Relaxed structures from a DFT study of Ti at the Σ11 (113)[1-10] symmetric tilt grain boundary in bcc Mo

They can include metastable forms and reference structures, such as a clean host or a free molecule. Learned potentials proposed many of the starting structures, and made any amorphous part.

A periodic cell (Mo167Ti), relaxed in r2SCAN with the first 24 atoms held:
168
Lattice="6.6838 7.3892 0 -6.6838 7.3892 0 0 0 27.1508" pbc="T T T"
Mo -1.114 4.393 0.204
Mo 3.342 4.393 0.204
Mo -5.57 7.175 0.159
Mo -1.114 7.175 0.159
Mo 3.342 7.175 0.159
Mo 1.114 11.782 0.204
Mo -1.114 1.754 0.411
Mo -3.342 9.143 0.411
Mo 1.114 9.143 0.411
Mo -3.342 6.43 1.465
Mo 1.114 6.43 1.465
Mo 5.57 6.43 1.465
Mo -3.342 3.718 1.669
Mo 1.114 3.717 1.669
Mo -1.114 11.107 1.669
Mo -5.57 8.432 25.178
Mo -1.114 8.432 25.178
Mo 3.342 8.432 25.178
Mo 1.114 3.627 25.896
Mo -1.114 11.016 25.896
Mo 3.342 11.016 25.896
Mo -3.342 6.364 26.037
Mo 1.114 6.364 26.037
Mo 5.57 6.364 26.037
Mo -5.57 8.52 2.286
Mo -1.114 8.521 2.286
Mo 3.342 8.52 2.286
Mo -1.115 5.722 2.753
Mo 3.341 5.722 2.753
Mo 1.113 13.111 2.753
Mo -1.115 3.079 3.087
Mo -3.343 10.468 3.088
Mo 1.113 10.468 3.088
Mo -3.342 7.797 3.659
Mo 1.114 7.797 3.659
Mo 5.57 7.797 3.659
Mo -3.343 5.052 4.148
Mo 1.113 5.052 4.148
Mo -1.115 12.442 4.147
Mo 1.115 2.413 4.574
Mo -1.113 9.802 4.575
Mo 3.342 9.803 4.574
Mo -5.57 7.097 5.075
Mo -1.114 7.097 5.075
Mo 3.342 7.097 5.075
Mo -1.114 4.412 5.552
Mo 3.342 4.412 5.551
Mo 1.114 11.801 5.551
Mo -1.114 1.746 5.997
Mo -3.342 9.135 5.999
Mo 1.114 9.135 5.999
Mo -3.34 6.439 6.487
Mo 1.115 6.439 6.487
Mo 5.571 6.439 6.485
Mo -3.341 3.748 6.971
Mo 1.114 3.748 6.972
Mo -1.113 11.138 6.969
Mo -5.568 8.455 7.447
Mo 3.342 8.455 7.447
Mo -1.113 8.451 7.452
Mo -1.113 5.753 7.935
Mo 3.342 5.752 7.933
Mo 1.116 13.141 7.933
Mo -1.112 3.09 8.394
Mo -3.339 10.475 8.39
Mo 1.115 10.475 8.39
Mo -3.336 7.796 8.85
Mo 1.111 7.797 8.85
Mo 5.571 7.8 8.845
Mo -3.342 5.08 9.362
Mo 1.116 5.08 9.362
Mo -1.113 12.47 9.36
Mo 1.124 2.451 9.801
Mo -1.112 9.845 9.801
Mo 3.337 9.84 9.801
Mo -5.565 7.09 10.251
Mo -1.113 7.075 10.272
Mo 3.34 7.09 10.251
Mo -1.111 4.409 10.876
Mo 3.349 4.422 10.889
Mo 1.113 11.81 10.889
Mo -1.112 1.767 11.181
Mo -3.335 9.164 11.182
Mo 1.112 9.164 11.183
Mo -3.35 6.357 11.614
Mo 1.126 6.357 11.614
Mo 5.572 6.36 11.594
Mo -3.339 3.763 12.309
Mo 1.115 3.762 12.309
Mo -1.112 11.169 12.323
Mo -5.567 8.418 12.455
Mo -1.112 8.45 12.464
Mo 3.343 8.418 12.455
Mo 1.12 7.649 13.742
Mo 5.573 7.625 13.73
Mo -3.341 7.65 13.742
Mo -1.113 2.95 13.763
Ti -1.113 5.629 13.809
Mo -3.343 10.416 13.774
Mo 1.119 10.416 13.774
Mo 3.332 5.646 13.982
Mo 1.126 13.035 13.981
Mo -5.568 8.378 15.041
Mo -1.11 8.385 15.048
Mo 3.348 8.378 15.041
Mo -3.326 3.694 15.237
Mo 1.102 3.694 15.238
Mo -1.111 11.081 15.239
Mo -3.347 6.288 15.869
Mo 1.123 6.288 15.869
Mo 5.573 6.287 15.866
Mo -1.111 1.678 16.338
Mo -3.339 9.085 16.334
Mo 1.116 9.084 16.334
Mo -1.111 4.332 16.664
Mo 3.347 4.332 16.661
Mo 1.114 11.721 16.662
Mo -5.56 7.002 17.232
Mo -1.112 6.996 17.234
Mo 3.337 7.002 17.233
Mo 1.121 2.357 17.725
Mo -1.111 9.748 17.731
Mo 3.341 9.746 17.726
Mo -1.113 12.387 18.148
Mo -3.342 4.995 18.153
Mo 1.116 4.995 18.153
Mo -3.339 7.703 18.658
Mo 1.115 7.703 18.659
Mo 5.571 7.703 18.659
Mo -1.112 2.999 19.126
Mo -3.339 10.386 19.13
Mo 1.115 10.386 19.13
Mo -1.113 5.663 19.579
Mo 3.343 5.661 19.576
Mo 1.116 13.05 19.576
Mo -5.57 8.357 20.062
Mo -1.113 8.356 20.064
Mo 3.344 8.357 20.062
Mo 1.114 3.658 20.549
Mo 3.344 11.047 20.549
Mo -1.113 11.049 20.551
Mo -3.342 6.341 21.026
Mo 1.116 6.341 21.026
Mo 5.571 6.34 21.026
Mo -1.112 1.654 21.517
Mo -3.34 9.043 21.515
Mo 1.116 9.043 21.515
Mo -1.114 4.317 21.968
Mo 3.342 4.318 21.969
Mo 1.114 11.707 21.969
Mo -5.569 6.991 22.427
Mo -1.113 6.992 22.428
Mo 3.343 6.992 22.427
Mo 1.115 2.32 22.938
Mo -1.113 9.71 22.939
Mo 3.343 9.709 22.938
Mo -3.343 4.945 23.385
Mo 1.114 4.945 23.385
Mo -1.115 12.335 23.385
Mo -3.342 7.701 23.832
Mo 1.114 7.701 23.832
Mo 5.57 7.701 23.832
Mo -1.114 2.98 24.474
Mo -3.342 10.369 24.472
Mo 1.113 10.369 24.472
Mo -1.113 5.625 24.766
Mo 3.343 5.626 24.766
Mo 1.115 13.015 24.767

A periodic cell (Mo167Ti), relaxed in r2SCAN with the first 24 atoms held:
168
Lattice="6.6838 7.3892 0 -6.6838 7.3892 0 0 0 27.1508" pbc="T T T"
Mo -1.114 4.393 0.204
Mo 3.342 4.393 0.204
Mo -5.57 7.175 0.159
Mo -1.114 7.175 0.159
Mo 3.342 7.175 0.159
Mo 1.114 11.782 0.204
Mo -1.114 1.754 0.411
Mo -3.342 9.143 0.411
Mo 1.114 9.143 0.411
Mo -3.342 6.43 1.465
Mo 1.114 6.43 1.465
Mo 5.57 6.43 1.465
Mo -3.342 3.718 1.669
Mo 1.114 3.717 1.669
Mo -1.114 11.107 1.669
Mo -5.57 8.432 25.178
Mo -1.114 8.432 25.178
Mo 3.342 8.432 25.178
Mo 1.114 3.627 25.896
Mo -1.114 11.016 25.896
Mo 3.342 11.016 25.896
Mo -3.342 6.364 26.037
Mo 1.114 6.364 26.037
Mo 5.57 6.364 26.037
Mo -5.57 8.521 2.291
Mo -1.114 8.522 2.288
Mo 3.342 8.522 2.288
Mo 1.113 13.113 2.747
Mo -1.115 5.725 2.752
Mo 3.342 5.725 2.752
Mo -1.116 3.083 3.091
Mo -3.341 10.472 3.091
Mo 1.113 10.471 3.092
Mo -3.343 7.802 3.661
Mo 1.115 7.804 3.657
Mo 5.572 7.802 3.661
Mo 1.113 5.057 4.149
Mo -3.344 5.059 4.154
Mo -1.113 12.448 4.154
Mo 1.115 2.422 4.572
Mo -1.114 9.809 4.576
Mo 3.345 9.809 4.576
Mo -5.569 7.106 5.087
Mo -1.113 7.103 5.079
Mo 3.342 7.103 5.078
Mo -1.112 4.421 5.549
Mo 3.341 4.421 5.549
Mo 1.115 11.813 5.551
Mo -1.114 1.753 5.999
Mo -3.34 9.142 5.999
Mo 1.115 9.144 6.007
Mo -3.334 6.447 6.488
Mo 1.116 6.449 6.481
Mo 5.567 6.447 6.489
Mo -3.333 3.756 6.979
Mo 1.116 3.752 6.983
Mo -1.119 11.146 6.979
Mo -5.568 8.456 7.431
Mo -1.108 8.461 7.45
Mo 3.34 8.461 7.45
Mo -1.113 5.765 7.937
Mo 3.344 5.766 7.938
Mo 1.116 13.147 7.939
Mo -1.122 3.104 8.382
Mo -3.328 10.493 8.382
Mo 1.117 10.493 8.395
Mo -3.346 7.819 8.851
Mo 1.116 7.799 8.854
Mo 5.579 7.819 8.851
Mo -3.34 5.098 9.365
Mo 1.116 5.116 9.357
Mo -1.113 12.487 9.365
Ti 1.117 2.467 9.811
Mo -1.106 9.858 9.81
Mo 3.34 9.858 9.81
Mo -5.568 7.098 10.253
Mo -1.114 7.102 10.255
Mo 3.347 7.102 10.255
Mo -1.102 4.432 10.888
Mo 3.338 4.432 10.887
Mo 1.118 11.829 10.895
Mo -1.121 1.793 11.188
Mo -3.329 9.183 11.187
Mo 1.117 9.178 11.194
Mo -3.339 6.374 11.605
Mo 1.117 6.381 11.61
Mo 5.573 6.374 11.605
Mo -3.342 3.8 12.325
Mo 1.117 3.806 12.333
Mo -1.109 11.189 12.325
Mo -5.567 8.467 12.442
Mo -1.121 8.444 12.459
Mo 3.354 8.445 12.459
Mo -3.342 7.639 13.732
Mo 1.119 7.64 13.739
Mo 5.579 7.639 13.732
Mo -1.113 3.034 13.781
Mo -3.339 10.424 13.781
Mo 1.116 10.414 13.776
Mo -1.115 5.675 14.028
Mo 3.348 5.675 14.027
Mo 1.116 13.056 13.994
Mo -5.565 8.372 15.036
Mo -1.11 8.374 15.04
Mo 3.347 8.373 15.04
Mo -3.34 3.693 15.245
Mo 1.117 3.696 15.246
Mo -1.11 11.083 15.245
Mo -3.34 6.28 15.856
Mo 1.117 6.281 15.861
Mo 5.574 6.28 15.856
Mo -1.109 1.69 16.328
Mo -3.34 9.079 16.328
Mo 1.118 9.079 16.333
Mo -1.111 4.329 16.668
Mo 3.346 4.329 16.668
Mo 1.118 11.719 16.666
Mo -5.567 7.002 17.232
Mo -1.113 7.002 17.235
Mo 3.347 7.002 17.235
Mo 1.118 2.354 17.725
Mo -1.11 9.743 17.726
Mo 3.346 9.744 17.726
Mo -3.341 4.995 18.15
Mo 1.116 4.996 18.151
Mo -1.112 12.384 18.15
Mo -3.34 7.698 18.652
Mo 1.116 7.699 18.654
Mo 5.572 7.698 18.652
Mo -1.111 2.994 19.129
Mo -3.339 10.383 19.129
Mo 1.117 10.383 19.13
Mo -1.112 5.66 19.576
Mo 3.344 5.66 19.576
Mo 1.116 13.049 19.576
Mo -5.568 8.354 20.063
Mo -1.113 8.355 20.064
Mo 3.344 8.355 20.064
Mo 1.116 3.656 20.549
Mo -1.112 11.045 20.549
Mo 3.344 11.045 20.549
Mo -3.341 6.339 21.025
Mo 1.115 6.339 21.025
Mo 5.571 6.339 21.025
Mo -1.112 1.651 21.513
Mo -3.34 9.04 21.513
Mo 1.116 9.04 21.514
Mo -1.113 4.316 21.969
Mo 3.342 4.316 21.969
Mo 1.114 11.706 21.969
Mo -5.569 6.991 22.426
Mo -1.113 6.991 22.426
Mo 3.343 6.991 22.426
Mo 1.115 2.32 22.939
Mo -1.112 9.709 22.939
Mo 3.343 9.709 22.939
Mo -3.343 4.945 23.384
Mo 1.114 4.945 23.384
Mo -1.114 12.334 23.384
Mo -3.341 7.701 23.831
Mo 1.115 7.701 23.831
Mo 5.571 7.701 23.831
Mo -1.114 2.979 24.471
Mo -3.342 10.369 24.471
Mo 1.114 10.369 24.472
Mo -1.113 5.626 24.766
Mo 3.343 5.626 24.766
Mo 1.115 13.015 24.766

A periodic cell (Mo167Ti), relaxed in r2SCAN with the first 24 atoms held:
168
Lattice="6.6838 7.3892 0 -6.6838 7.3892 0 0 0 27.1508" pbc="T T T"
Mo -1.114 4.393 0.204
Mo 3.342 4.393 0.204
Mo -5.57 7.175 0.159
Mo -1.114 7.175 0.159
Mo 3.342 7.175 0.159
Mo 1.114 11.782 0.204
Mo -1.114 1.754 0.411
Mo -3.342 9.143 0.411
Mo 1.114 9.143 0.411
Mo -3.342 6.43 1.465
Mo 1.114 6.43 1.465
Mo 5.57 6.43 1.465
Mo -3.342 3.718 1.669
Mo 1.114 3.717 1.669
Mo -1.114 11.107 1.669
Mo -5.57 8.432 25.178
Mo -1.114 8.432 25.178
Mo 3.342 8.432 25.178
Mo 1.114 3.627 25.896
Mo -1.114 11.016 25.896
Mo 3.342 11.016 25.896
Mo -3.342 6.364 26.037
Mo 1.114 6.364 26.037
Mo 5.57 6.364 26.037
Mo -5.57 8.522 2.288
Mo -1.114 8.522 2.287
Mo 3.342 8.522 2.288
Mo -1.115 5.725 2.749
Mo 3.341 5.724 2.752
Mo 1.113 13.113 2.752
Mo -1.115 3.082 3.094
Mo -3.343 10.472 3.09
Mo 1.113 10.472 3.09
Mo -3.342 7.802 3.658
Mo 1.115 7.802 3.658
Mo 5.57 7.803 3.654
Mo -3.344 5.058 4.149
Mo 1.114 5.058 4.149
Mo -1.114 12.446 4.151
Mo 1.114 2.418 4.575
Mo -1.113 9.81 4.572
Mo 3.344 9.808 4.576
Mo -5.57 7.103 5.08
Mo -1.114 7.102 5.076
Mo 3.343 7.104 5.08
Mo -1.114 4.42 5.547
Mo 3.34 4.418 5.553
Mo 1.115 11.807 5.553
Mo -1.113 1.754 6.007
Mo -3.341 9.141 6
Mo 1.114 9.141 6
Mo -3.34 6.447 6.483
Mo 1.115 6.447 6.483
Mo 5.571 6.451 6.484
Mo -3.342 3.754 6.968
Mo 1.117 3.755 6.969
Mo -1.113 11.145 6.977
Mo -5.565 8.46 7.449
Mo -1.113 8.464 7.439
Mo 3.34 8.46 7.449
Mo -1.113 5.752 7.941
Mo 3.338 5.758 7.941
Mo 1.12 13.147 7.94
Mo -1.112 3.092 8.386
Mo -3.339 10.482 8.394
Mo 1.115 10.482 8.394
Mo -3.341 7.808 8.846
Mo 1.117 7.808 8.846
Mo 5.572 7.804 8.849
Mo -3.346 5.091 9.356
Mo 1.121 5.091 9.356
Mo -1.113 12.483 9.362
Mo 1.105 2.471 9.81
Mo -1.112 9.848 9.809
Mo 3.356 9.86 9.81
Mo -1.112 7.118 10.236
Mo -5.568 7.098 10.25
Mo 3.344 7.098 10.25
Ti -1.111 4.449 10.937
Mo 3.35 4.427 10.896
Mo 1.112 11.816 10.896
Mo -1.112 1.768 11.193
Mo -3.339 9.171 11.188
Mo 1.115 9.171 11.188
Mo -3.338 6.353 11.595
Mo 1.116 6.353 11.595
Mo 5.572 6.369 11.605
Mo -3.372 3.773 12.343
Mo 1.148 3.773 12.342
Mo -1.112 11.17 12.326
Mo -5.563 8.425 12.456
Mo -1.112 8.423 12.459
Mo 3.339 8.425 12.456
Mo -3.34 7.625 13.729
Mo 1.12 7.624 13.729
Mo 5.574 7.634 13.733
Mo -1.113 3.028 13.779
Mo -3.345 10.406 13.778
Mo 1.12 10.406 13.778
Mo -1.113 5.644 14.046
Mo 3.353 5.662 14.032
Mo 1.106 13.051 14.034
Mo -5.565 8.368 15.039
Mo -1.11 8.365 15.036
Mo 3.345 8.367 15.039
Mo 1.116 3.686 15.257
Mo -1.112 11.073 15.251
Mo 3.344 11.075 15.258
Mo -3.342 6.274 15.858
Mo 1.119 6.274 15.859
Mo 5.572 6.274 15.856
Mo -1.111 1.685 16.329
Mo -3.339 9.069 16.33
Mo 1.117 9.069 16.33
Mo -1.111 4.325 16.679
Mo 3.346 4.32 16.669
Mo 1.115 11.709 16.669
Mo -5.568 6.995 17.236
Mo -1.111 6.996 17.238
Mo 3.345 6.995 17.236
Mo 1.118 2.347 17.728
Mo -1.111 9.735 17.726
Mo 3.345 9.736 17.728
Mo -3.341 4.99 18.154
Mo 1.116 4.99 18.154
Mo -1.113 12.378 18.152
Mo -3.34 7.692 18.654
Mo 1.116 7.692 18.654
Mo 5.572 7.691 18.653
Mo -1.112 2.989 19.131
Mo -3.34 10.377 19.13
Mo 1.116 10.377 19.13
Mo -1.112 5.655 19.579
Mo 3.344 5.654 19.577
Mo 1.115 13.043 19.577
Mo -5.569 8.35 20.065
Mo -1.113 8.35 20.066
Mo 3.343 8.35 20.066
Mo 1.116 3.652 20.551
Mo -1.112 11.041 20.55
Mo 3.344 11.041 20.551
Mo -3.341 6.335 21.027
Mo 1.115 6.335 21.027
Mo 5.571 6.335 21.026
Mo -1.112 1.647 21.514
Mo -3.34 9.036 21.514
Mo 1.116 9.036 21.514
Mo -1.113 4.313 21.971
Mo 3.342 4.313 21.971
Mo 1.114 11.702 21.971
Mo -5.569 6.988 22.427
Mo -1.113 6.988 22.428
Mo 3.343 6.988 22.427
Mo 1.115 2.317 22.94
Mo -1.113 9.707 22.94
Mo 3.343 9.707 22.94
Mo -3.343 4.943 23.386
Mo 1.113 4.943 23.385
Mo -1.114 12.332 23.385
Mo -3.342 7.699 23.831
Mo 1.114 7.699 23.831
Mo 5.57 7.699 23.832
Mo -1.115 2.978 24.472
Mo -3.342 10.367 24.472
Mo 1.114 10.367 24.472
Mo -1.113 5.624 24.767
Mo 3.343 5.624 24.767
Mo 1.115 13.013 24.767

A periodic cell (Mo167Ti), relaxed in r2SCAN with the first 24 atoms held:
168
Lattice="6.6838 7.3892 0 -6.6838 7.3892 0 0 0 27.1508" pbc="T T T"
Mo -1.114 4.393 0.204
Mo 3.342 4.393 0.204
Mo -5.57 7.175 0.159
Mo -1.114 7.175 0.159
Mo 3.342 7.175 0.159
Mo 1.114 11.782 0.204
Mo -1.114 1.754 0.411
Mo -3.342 9.143 0.411
Mo 1.114 9.143 0.411
Mo -3.342 6.43 1.465
Mo 1.114 6.43 1.465
Mo 5.57 6.43 1.465
Mo -3.342 3.718 1.669
Mo 1.114 3.717 1.669
Mo -1.114 11.107 1.669
Mo -5.57 8.432 25.178
Mo -1.114 8.432 25.178
Mo 3.342 8.432 25.178
Mo 1.114 3.627 25.896
Mo -1.114 11.016 25.896
Mo 3.342 11.016 25.896
Mo -3.342 6.364 26.037
Mo 1.114 6.364 26.037
Mo 5.57 6.364 26.037
Mo -5.57 8.522 2.287
Mo -1.114 8.522 2.287
Mo 3.342 8.522 2.287
Mo -1.115 5.724 2.754
Mo 3.341 5.724 2.754
Mo 1.113 13.113 2.754
Mo -1.115 3.082 3.09
Mo -3.343 10.471 3.089
Mo 1.113 10.471 3.089
Mo -3.342 7.802 3.659
Mo 1.114 7.802 3.659
Mo 5.57 7.802 3.659
Mo -3.343 5.057 4.149
Mo 1.113 5.057 4.149
Mo -1.115 12.446 4.149
Mo 1.115 2.419 4.575
Mo -1.113 9.808 4.575
Mo 3.343 9.808 4.575
Mo -5.569 7.103 5.078
Mo -1.114 7.103 5.077
Mo 3.342 7.103 5.077
Mo -1.114 4.419 5.553
Mo 3.342 4.418 5.553
Mo 1.114 11.808 5.553
Mo -1.113 1.752 6
Mo -3.341 9.142 6
Mo 1.115 9.142 6
Mo -3.34 6.447 6.487
Mo 1.116 6.448 6.487
Mo 5.571 6.447 6.487
Mo -3.341 3.756 6.973
Mo 1.115 3.756 6.973
Mo -1.113 11.145 6.973
Mo -5.568 8.462 7.449
Mo 3.343 8.462 7.45
Mo -1.113 8.462 7.45
Mo -1.112 5.762 7.937
Mo 3.343 5.761 7.938
Mo 1.116 13.15 7.938
Mo -1.111 3.097 8.393
Mo -3.339 10.485 8.395
Mo 1.117 10.485 8.395
Mo -3.34 7.81 8.851
Mo 1.116 7.809 8.851
Mo 5.572 7.809 8.85
Mo -3.341 5.093 9.362
Mo 1.115 5.093 9.362
Mo -1.112 12.481 9.362
Mo 1.117 2.466 9.807
Mo -1.111 9.857 9.809
Mo 3.344 9.855 9.807
Mo -5.568 7.1 10.255
Mo -1.112 7.1 10.257
Mo 3.345 7.1 10.255
Mo -1.111 4.431 10.885
Mo 3.345 4.43 10.894
Mo 1.117 11.82 10.895
Mo -1.111 1.788 11.19
Mo -3.339 9.175 11.193
Mo 1.118 9.175 11.193
Mo -3.339 6.368 11.606
Mo 1.117 6.368 11.606
Mo 5.572 6.367 11.605
Mo -3.338 3.788 12.312
Mo 1.115 3.787 12.313
Mo -1.111 11.179 12.318
Mo -5.568 8.436 12.46
Mo -1.111 8.444 12.463
Mo 3.346 8.436 12.46
Mo -3.338 7.629 13.739
Mo 1.119 7.628 13.739
Mo 5.575 7.633 13.73
Mo -1.112 3.027 13.783
Mo -3.348 10.411 13.782
Mo 1.125 10.411 13.782
Mo -1.112 5.645 13.935
Mo 3.358 5.66 13.979
Mo 1.102 13.05 13.981
Mo -5.561 8.366 15.041
Mo -1.109 8.372 15.039
Mo 3.341 8.366 15.041
Mo 1.133 3.678 15.229
Mo -1.111 11.075 15.244
Mo 3.329 11.068 15.229
Mo -3.332 6.263 15.858
Mo 1.11 6.263 15.859
Mo 5.572 6.283 15.861
Mo -1.111 1.663 16.328
Mo -3.339 9.069 16.332
Mo 1.117 9.069 16.332
Ti -1.111 4.328 16.652
Mo 3.349 4.322 16.665
Mo 1.113 11.712 16.665
Mo -5.565 6.994 17.233
Mo -1.111 7.003 17.241
Mo 3.342 6.994 17.234
Mo 1.109 2.353 17.724
Mo -1.11 9.73 17.726
Mo 3.353 9.743 17.724
Mo -1.113 12.38 18.15
Mo -3.348 4.99 18.157
Mo 1.123 4.99 18.158
Mo -3.34 7.692 18.654
Mo 1.116 7.692 18.654
Mo 5.572 7.689 18.654
Mo -1.112 2.984 19.138
Mo -3.338 10.374 19.129
Mo 1.114 10.375 19.129
Mo -1.112 5.648 19.57
Mo 3.339 5.653 19.572
Mo 1.12 13.042 19.572
Mo -5.564 8.348 20.062
Mo -1.112 8.35 20.068
Mo 3.339 8.348 20.062
Mo -1.112 11.042 20.545
Mo 1.117 3.652 20.552
Mo 3.342 11.041 20.552
Mo -3.34 6.335 21.028
Mo 1.114 6.336 21.028
Mo 5.571 6.339 21.027
Mo -1.112 1.65 21.506
Mo -3.339 9.036 21.512
Mo 1.115 9.036 21.513
Mo -1.113 4.315 21.974
Mo 3.341 4.314 21.968
Mo 1.116 11.703 21.968
Mo -5.569 6.989 22.423
Mo -1.113 6.987 22.427
Mo 3.344 6.989 22.423
Mo 1.114 2.317 22.938
Mo -1.113 9.708 22.94
Mo 3.344 9.706 22.938
Mo -3.344 4.944 23.385
Mo 1.115 4.944 23.384
Mo -1.114 12.332 23.383
Mo -3.342 7.7 23.832
Mo 1.115 7.699 23.832
Mo 5.57 7.7 23.836
Mo -1.114 2.978 24.465
Mo -3.342 10.368 24.47
Mo 1.113 10.368 24.471
Mo -1.113 5.626 24.769
Mo 3.343 5.624 24.767
Mo 1.114 13.013 24.767

A periodic cell (Mo167Ti), relaxed in r2SCAN with the first 24 atoms held:
168
Lattice="6.6838 7.3892 0 -6.6838 7.3892 0 0 0 27.1508" pbc="T T T"
Mo -1.114 4.393 0.204
Mo 3.342 4.393 0.204
Mo -5.57 7.175 0.159
Mo -1.114 7.175 0.159
Mo 3.342 7.175 0.159
Mo 1.114 11.782 0.204
Mo -1.114 1.754 0.411
Mo -3.342 9.143 0.411
Mo 1.114 9.143 0.411
Mo -3.342 6.43 1.465
Mo 1.114 6.43 1.465
Mo 5.57 6.43 1.465
Mo -3.342 3.718 1.669
Mo 1.114 3.717 1.669
Mo -1.114 11.107 1.669
Mo -5.57 8.432 25.178
Mo -1.114 8.432 25.178
Mo 3.342 8.432 25.178
Mo 1.114 3.627 25.896
Mo -1.114 11.016 25.896
Mo 3.342 11.016 25.896
Mo -3.342 6.364 26.037
Mo 1.114 6.364 26.037
Mo 5.57 6.364 26.037
Mo -5.57 8.523 2.287
Mo -1.114 8.523 2.287
Mo 3.342 8.524 2.286
Mo -1.115 5.725 2.754
Mo 3.341 5.725 2.753
Mo 1.113 13.115 2.754
Mo -1.115 3.084 3.09
Mo -3.343 10.473 3.09
Mo 1.113 10.473 3.09
Mo -3.341 7.804 3.659
Mo 1.114 7.804 3.659
Mo 5.57 7.804 3.659
Mo 1.113 5.06 4.15
Mo -3.343 5.06 4.15
Mo -1.115 12.449 4.15
Mo 1.115 2.422 4.575
Mo -1.113 9.811 4.575
Mo 3.343 9.811 4.575
Mo -5.569 7.106 5.078
Mo -1.114 7.106 5.078
Mo 3.342 7.106 5.078
Mo -1.114 4.422 5.554
Mo 3.342 4.423 5.553
Mo 1.114 11.811 5.554
Mo -1.114 1.756 6
Mo -3.341 9.145 6.001
Mo 1.114 9.146 6
Mo -3.34 6.451 6.488
Mo 1.115 6.452 6.487
Mo 5.572 6.452 6.487
Mo -3.341 3.761 6.974
Mo 1.115 3.761 6.973
Mo -1.113 11.15 6.973
Mo -1.113 8.467 7.45
Mo 3.343 8.467 7.45
Mo -5.568 8.467 7.45
Mo -1.114 5.766 7.939
Mo 3.343 5.767 7.938
Mo 1.116 13.156 7.939
Mo -1.111 3.101 8.395
Mo -3.34 10.492 8.393
Mo 1.116 10.491 8.395
Mo -3.34 7.815 8.853
Mo 1.115 7.816 8.851
Mo 5.572 7.816 8.851
Mo -3.341 5.099 9.366
Mo 1.115 5.099 9.363
Mo -1.113 12.489 9.363
Mo 1.117 2.475 9.808
Mo -1.112 9.865 9.808
Mo 3.344 9.863 9.809
Mo -5.566 7.107 10.256
Mo -1.114 7.107 10.256
Mo 3.344 7.107 10.255
Mo -1.112 4.437 10.895
Mo 3.345 4.439 10.894
Mo 1.118 11.827 10.895
Mo -1.11 1.793 11.192
Mo -3.339 9.182 11.189
Mo 1.114 9.182 11.191
Mo -3.34 6.377 11.616
Mo 1.112 6.375 11.603
Mo 5.577 6.375 11.603
Mo -3.34 3.793 12.323
Mo 1.112 3.798 12.319
Mo -1.108 11.187 12.32
Mo -5.563 8.45 12.458
Mo -1.117 8.45 12.458
Mo 3.344 8.442 12.459
Mo 1.107 7.643 13.734
Mo 5.583 7.643 13.733
Mo -1.114 3.03 13.778
Mo -3.338 7.648 13.751
Mo -3.341 10.43 13.777
Mo 1.117 10.418 13.778
Mo -1.114 5.655 14.001
Mo 3.343 5.671 14.03
Mo 1.115 13.045 13.996
Mo -5.574 8.367 15.038
Mo -1.103 8.367 15.038
Mo 3.345 8.363 15.037
Mo 1.125 3.68 15.249
Mo -1.12 11.07 15.249
Mo 3.344 11.073 15.245
Mo 1.114 6.269 15.849
Mo 5.574 6.27 15.85
Mo -3.34 6.271 15.855
Mo -1.116 1.677 16.33
Ti -3.339 9.064 16.331
Mo 1.12 9.066 16.33
Mo -1.111 4.321 16.665
Mo 3.345 4.336 16.68
Mo 1.116 11.71 16.665
Mo -5.562 6.998 17.232
Mo -1.117 6.997 17.231
Mo 3.344 6.979 17.227
Mo 1.105 2.346 17.739
Mo -1.098 9.735 17.739
Mo 3.345 9.738 17.724
Mo -3.341 4.98 18.147
Mo 1.115 4.986 18.149
Mo -1.112 12.376 18.15
Mo -3.341 7.676 18.672
Mo 1.12 7.683 18.65
Mo 5.568 7.684 18.65
Mo -1.106 2.983 19.124
Mo -3.339 10.367 19.116
Mo 1.11 10.373 19.124
Mo -1.107 5.649 19.573
Mo 3.344 5.652 19.582
Mo 1.11 13.038 19.573
Mo -5.57 8.346 20.065
Mo -1.111 8.346 20.065
Mo 3.343 8.346 20.056
Mo 1.117 3.65 20.554
Mo -1.114 11.04 20.553
Mo 3.343 11.042 20.551
Mo -3.341 6.335 21.014
Mo 1.115 6.332 21.023
Mo 5.571 6.332 21.024
Mo -1.111 1.644 21.511
Mo -3.339 9.037 21.517
Mo 1.114 9.034 21.511
Mo -1.115 4.31 21.964
Mo 3.343 4.31 21.968
Mo 1.116 11.7 21.964
Mo -5.567 6.985 22.424
Mo -1.115 6.984 22.424
Mo 3.343 6.988 22.428
Mo 1.114 2.317 22.938
Mo -1.111 9.706 22.938
Mo 3.343 9.703 22.936
Mo -3.342 4.939 23.391
Mo 1.113 4.941 23.386
Mo -1.114 12.33 23.386
Mo -3.342 7.695 23.825
Mo 1.114 7.696 23.83
Mo 5.571 7.697 23.83
Mo -1.114 2.975 24.473
Mo -3.342 10.366 24.474
Mo 1.114 10.364 24.473
Mo -1.113 5.623 24.765
Mo 3.343 5.623 24.766
Mo 1.116 13.012 24.765
